Relaxed crystal structures

Na2(OH)2·3H2O (P2), relaxed in r2SCAN+rVV10:
{"group": "P2", "cell": {"a": 4.43, "b": 3.773, "c": 7.805, "beta": 102.08}, "sites": [["Na", "1c", 0.5, 0.746, 0], ["Na", "1d", 0.5, 0.6217, 0.5], ["O", "1a", 0, -0.0256, 0], ["O", "2e", 0.6181, 0.0067, 0.2878], ["O", "2e", 0.1188, 0.3765, 0.2776], ["H", "2e", 0.0425, 0.1384, 0.105], ["H", "2e", 0.4381, 0.171, 0.2777], ["H", "2e", 0.8073, 0.1581, 0.2984], ["H", "2e", 0.0622, 0.6052, 0.2257]]}

NaOH·H2O (P2), relaxed in r2SCAN+rVV10:
{"group": "P2", "cell": {"a": 4.199, "b": 3.605, "c": 3.548, "beta": 104.22}, "sites": [["Na", "1d", 0.5, 0.59, 0.5], ["O", "1c", 0.5, 0.0336, 0], ["O", "1a", 0, 0.4348, 0], ["H", "2e", 0.3001, 0.2002, -0.0231], ["H", "1a", 0, 0.7016, 0]]}

NaOH·2H2O (Pmm2), relaxed in r2SCAN+rVV10:
{"group": "Pmm2", "cell": {"a": 4.389, "b": 8.93, "c": 3.737}, "sites": [["Na", "2g", 0, 0.2343, 0], ["O", "1a", 0, 0, 0.299], ["O", "1c", 0.5, 0, 0.6654], ["O", "2h", 0.5, 0.2514, 0.2778], ["O", "1d", 0.5, 0.5, 0.6564], ["O", "1b", 0, 0.5, -0.001], ["H", "2e", 0.1823, 0, 0.461], ["H", "1c", 0.5, 0, 0.9225], ["H", "2h", 0.5, 0.1691, 0.4557], ["H", "2h", 0.5, 0.347, 0.4166], ["H", "2f", 0.3132, 0.5, 0.8183], ["H", "1b", 0, 0.5, 0.2568]]}

NaOH·2H2O (Pmm2), relaxed in r2SCAN:
{"group": "Pmm2", "cell": {"a": 4.39, "b": 8.966, "c": 3.91}, "sites": [["Na", "2g", 0, 0.2363, 0], ["O", "1a", 0, 0, 0.2738], ["O", "1c", 0.5, 0, 0.6329], ["O", "2h", 0.5, 0.2522, 0.2645], ["O", "1d", 0.5, 0.5, 0.6368], ["O", "1b", 0, 0.5, -0.0276], ["H", "2e", 0.181, 0, 0.4294], ["H", "1c", 0.5, 0, 0.8785], ["H", "2h", 0.5, 0.1694, 0.4321], ["H", "2h", 0.5, 0.3463, 0.3997], ["H", "2f", 0.3143, 0.5, 0.7918], ["H", "1b", 0, 0.5, 0.2186]]}

NaOH·2H2O (P-1), relaxed in r2SCAN+rVV10:
{"group": "P-1", "cell": {"a": 5.141, "b": 6.092, "c": 5.72, "alpha": 99.99, "beta": 99.52, "gamma": 118.06}, "sites": [["Na", "2i", 0.1759, 0.3816, 0.102], ["O", "2i", 0.273, 0.8106, 0.2262], ["O", "2i", 0.6587, 0.4607, 0.2508], ["O", "2i", 0.897, 0.1567, 0.3557], ["H", "2i", 0.4947, 0.9353, 0.2587], ["H", "2i", 0.2271, 0.8364, 0.3876], ["H", "2i", 0.705, 0.3232, 0.2566], ["H", "2i", 0.8057, 0.6014, 0.4056], ["H", "2i", 0.9503, 0.0241, 0.3307]]}
